Relaxed structures: Fd-3m Gd2Ti2O7(110) on Cc Cu2SiS3(010)

1 cell of Gd2Ti2O7(110) on 2 of Cu2SiS3(010), with [1-10] along [101]; the film is strained by +2.6% and +0.4% in the plane and −1.0% along its normal. The learned potential PET-MAD placed the film on the substrate, for up to three pairs of terminations. DFT then relaxed up to 6 Å on each side of the interface, with the rest of the substrate held and the rest of the film rigid, and the same atoms of each slab alone.

The strained slab of Fd-3m Gd2Ti2O7(110) alone (24 Gd, 84 O and 24 Ti atoms), relaxed in r2SCAN+rVV10:
132
Lattice="4.2906 5.9656 0 -8.2422 5.9656 0 0 0 35.84" pbc="T T F"
O -1.151 2.77 7.114
O 1.394 6.236 7.104
Gd -1.117 5.296 7.423
Ti -2.839 2.068 7.462
O -3.223 4.208 7.665
O -0.654 7.708 7.676
O -0.018 0.04 9.022
O 0.033 4.532 9.039
O -2.344 6.243 9.049
O -5.87 8.807 9.006
Gd 0.061 2.219 9.084
Gd 2.232 5.243 9.079
O -2.39 1.749 9.185
O -5.544 4.017 9.194
Ti -3.882 4.971 9.222
Ti -1.613 8.096 9.213
O -4.856 6.26 10.322
O -3.143 8.623 10.336
O -3.081 4.165 10.636
Gd -7.042 5.109 10.563
O -0.604 7.604 10.633
Ti -5.081 8.23 10.557
Ti -2.89 2.108 11.03
Gd -0.794 5.124 10.966
O -1.081 2.643 11.194
O 1.466 6.188 11.188
O -6.873 7.687 11.175
O -5.134 10.108 11.178
O -6.105 4.429 12.545
Ti 0.178 2.042 12.641
O -3.634 2.648 12.636
O 0.565 4.16 12.628
Ti 2.284 5.066 12.642
O -4.326 7.676 12.611
Gd -1.991 8.168 12.63
O -0.322 0.244 12.666
Gd -4.043 5.271 12.65
O -1.933 5.951 12.655
O -1.083 2.638 14.064
O 1.475 6.184 14.066
O -6.853 7.67 14.067
O -5.118 10.089 14.064
Ti -2.979 2.17 14.391
Gd -7.099 5.155 14.393
Gd -0.832 5.153 14.392
Ti -4.956 8.138 14.394
O -3.143 4.124 14.721
O -4.792 6.186 14.723
O -0.586 7.668 14.72
O -3.06 8.603 14.722
O -2.328 1.691 16.166
Gd 0.153 2.172 16.167
O -5.704 4.145 16.164
O 0.216 4.39 16.166
Ti -3.966 5.151 16.166
Gd 2.3 5.156 16.167
O -8.151 5.916 16.166
O -2.228 6.16 16.167
Ti -1.822 8.135 16.166
O -5.606 8.619 16.166
O -3.142 4.123 17.61
O -4.792 6.184 17.612
O -0.587 7.67 17.614
O -3.059 8.604 17.61
Ti -2.981 2.172 17.941
Gd -7.099 5.153 17.938
Gd -0.833 5.155 17.939
Ti -4.954 8.135 17.938
O -1.084 2.638 18.269
O 1.474 6.186 18.269
O -6.852 7.668 18.267
O -5.119 10.089 18.267
O -0.252 0.195 19.714
Ti 0.154 2.169 19.712
O -3.63 2.653 19.712
O 0.563 4.145 19.711
O -6.05 4.39 19.713
Gd -3.967 5.156 19.713
Ti 2.3 5.151 19.712
O -1.884 5.916 19.712
O -4.304 7.656 19.712
Gd -1.823 8.138 19.713
O -1.083 2.638 21.157
O 1.475 6.184 21.159
O -6.853 7.67 21.16
O -5.118 10.089 21.157
Ti -2.979 2.17 21.484
Gd -7.099 5.155 21.486
Gd -0.832 5.153 21.484
Ti -4.956 8.138 21.487
O -3.143 4.124 21.814
O -4.792 6.186 21.816
O -0.586 7.668 21.813
O -3.06 8.603 21.815
Gd -0.005 2.2 23.215
O -5.729 4.183 23.23
Ti -3.992 5.059 23.227
Gd 2.221 5.283 23.208
O -8.206 5.954 23.19
O -2.293 6.201 23.19
Ti -1.809 7.991 23.23
O -5.636 8.628 23.224
O -2.327 1.694 23.266
O 0.161 4.429 23.32
O -3.173 4.139 24.691
O -4.808 6.201 24.66
O -0.61 7.711 24.689
O -3.075 8.616 24.653
Ti -4.881 8.077 24.809
Gd -7.072 5.12 24.86
O -6.89 7.606 25.207
O -5.073 10.145 25.206
Ti -3.112 2.264 25.331
Gd -0.76 5.074 25.326
O -1.182 2.672 25.565
O 1.384 6.261 25.577
Ti 0.366 2.12 26.648
Ti 2.389 4.966 26.64
O 0.726 4.009 26.698
O -6.221 4.523 26.741
Gd -4.037 5.243 26.744
O -4.378 7.725 26.656
Gd -1.915 8.183 26.736
O -0.365 0.269 26.796
O -2.02 6.022 26.758
O -3.905 2.844 26.869
O -6.928 7.679 28.194
O -5.171 10.166 28.197
Ti -4.798 8.02 28.372
Gd -3.056 11.245 28.353
O -4.864 6.205 28.706
O -3.095 8.719 28.693
